Relaxed surfaces of Ca2PaN3 (Cmcm)

Miller indices refer to the conventional cell with roughly a = 9.9 Å, b = 6.3 Å, c = 6.4 Å. A slab's termination, or an adsorbate's site, needn't be the most stable one. Unless it was free, the lattice is the bulk crystal's, which may come from another functional.

A (311) slab (16 Ca, 24 N and 8 Pa atoms), relaxed in r2SCAN with the first 22 atoms held:
48
Lattice="8.7457 0 0 2.4003 8.4704 0 0 0 26.0642" pbc="T T F"
N 7.09 1.606 11.087
Ca 2.032 2.312 11.349
Pa 8.494 5.363 11.345
N 6.168 5.433 11.491
Ca 6.385 8.005 11.562
Ca 3.567 5.761 11.773
N 3.784 8.332 11.844
Ca 5.52 2.983 11.986
Pa 10.204 8.402 11.99
N 9.207 3.689 12.248
N 8.445 7.139 12.856
N 3.661 1.568 13.208
N 2.899 5.018 13.816
Pa 1.902 0.305 14.074
Ca 6.586 5.724 14.078
N 8.322 0.374 14.22
Ca 8.539 2.946 14.291
Ca 5.721 0.702 14.502
N 5.938 3.274 14.573
Pa 3.612 3.344 14.719
Ca 10.074 6.395 14.716
N 5.016 7.101 14.977
N 5.731 2.913 8.237
N 3.999 5.986 8.521
Pa 3.865 2.062 8.595
Ca 8.406 7.42 8.817
N 1.722 2.101 8.891
Ca 2.08 4.847 8.968
Ca 7.976 2.592 9.101
Pa 5.623 4.975 9.188
N 7.939 5.062 9.162
Ca 3.93 8.152 9.276
N 6.413 8.463 9.312
N 3.891 3.618 10.225
N 10.121 6.73 10.425
N 1.985 1.977 15.639
N 8.215 5.089 15.839
N 5.693 0.244 16.752
Ca 8.176 0.555 16.789
N 4.167 3.645 16.903
Pa 6.483 3.732 16.877
Ca 4.13 6.114 16.964
Ca 1.281 3.86 17.096
Ca 3.7 1.287 17.248
N 10.384 6.605 17.173
N 8.107 2.721 17.544
Pa 8.241 6.645 17.469
N 6.375 5.794 17.827
